Relaxed structures from a DFT study of the aqueous cleavage of the Si-F bond of Si(SiH3)3-F (a cluster model of silicon after a halogen's etch) by H3PO4; 3 further explicit waters

They can include metastable forms and fragments. Learned potentials proposed many of the starting structures.

The reactants' complex (1 F, 18 H, 7 O, 1 P and 4 Si atoms, singlet), relaxed in B3LYP-D4 in a continuum of water:
31
pbc="F F F"
Si 0.182 -3.401 -1.226
Si 2.279 -2.361 -1.071
Si 3.175 -2.351 1.099
Si 2.415 -0.273 -2.138
F 3.306 -3.346 -1.958
O 0.415 1.542 0.729
P -0.31 0.154 0.546
O -1.172 -0.125 1.827
O -1.287 0.274 -0.681
O 0.695 -0.911 0.343
O -3.486 1.007 1.955
O -2.966 2.272 -0.427
O -1.015 3.78 0.744
H -0.335 -3.782 0.113
H 0.286 -4.649 -2.037
H -0.814 -2.522 -1.89
H 3.529 -0.974 1.532
H 4.421 -3.169 1.148
H 2.224 -2.929 2.083
H 2.937 0.766 -1.213
H 3.341 -0.348 -3.304
H 1.089 0.169 -2.641
H -0.146 2.372 0.77
H -2.077 0.345 1.904
H -2.369 2.996 -0.125
H -3.567 1.649 2.678
H -3.497 1.54 1.126
H -3.499 2.622 -1.157
H -1.961 1.026 -0.653
H -0.551 4.507 0.298
H -1.244 4.121 1.625

The products' complex (1 F, 18 H, 7 O, 1 P and 4 Si atoms, singlet), relaxed in B3LYP-D4 in a continuum of water:
31
pbc="F F F"
Si 0.438 1.172 3.208
Si 0.452 0.805 0.89
Si -0.294 2.689 -0.299
Si 2.606 0.198 0.162
F -2.033 0.912 -3.589
O 0.322 -1.882 -1.167
P -0.875 -1.775 -0.165
O -0.68 -2.942 0.851
O -2.224 -1.835 -0.785
O -0.681 -0.43 0.624
O 0.352 -0.322 -3.188
O -3.387 0.363 -1.689
O 1.336 -2.944 2.454
H 1.39 2.264 3.538
H -0.922 1.554 3.668
H 0.853 -0.068 3.918
H -1.751 2.885 -0.075
H 0.441 3.889 0.18
H -0.05 2.522 -1.754
H 2.707 0.196 -1.319
H 3.537 1.227 0.697
H 3.012 -1.131 0.685
H 0.303 -1.252 -1.983
H 0.136 -2.913 1.463
H -2.972 -0.456 -1.292
H -0.502 0.145 -3.339
H 1 0.38 -3.016
H -2.623 0.704 -2.762
H -3.335 1.049 -1.004
H 2.169 -2.779 1.983
H 1.275 -2.227 3.106

An intermediate (1 F, 18 H, 7 O, 1 P and 4 Si atoms, singlet), relaxed in B3LYP-D4 in a continuum of water:
31
pbc="F F F"
Si 1.434 3.215 -0.682
Si 0.063 1.56 0.256
Si -1.628 0.77 -1.159
Si 1.219 0.18 1.772
F -0.865 2.456 1.389
O 1.304 -2.061 -0.681
P 1.663 -1.03 -1.716
O 1.048 -1.419 -3.145
O 3.25 -1.18 -1.873
O 1.272 0.395 -1.485
O -0.815 -2.975 0.143
O -2.225 0.643 2.996
O -2.452 -1.623 1.522
H 1.15 3.395 -2.13
H 2.87 2.865 -0.525
H 1.217 4.53 -0.014
H -1.529 1.463 -2.471
H -1.551 -0.689 -1.4
H -2.975 1.072 -0.597
H 2.605 -0.095 1.319
H 1.303 0.936 3.054
H 0.536 -1.104 2.064
H 0.081 -2.507 -0.228
H 1.213 -2.339 -3.415
H 3.656 -0.527 -2.468
H -1.425 -2.342 0.694
H -1.333 -3.275 -0.625
H -1.719 0.536 3.816
H -1.812 1.401 2.539
H -3.266 -1.465 1.02
H -2.288 -0.787 2.032
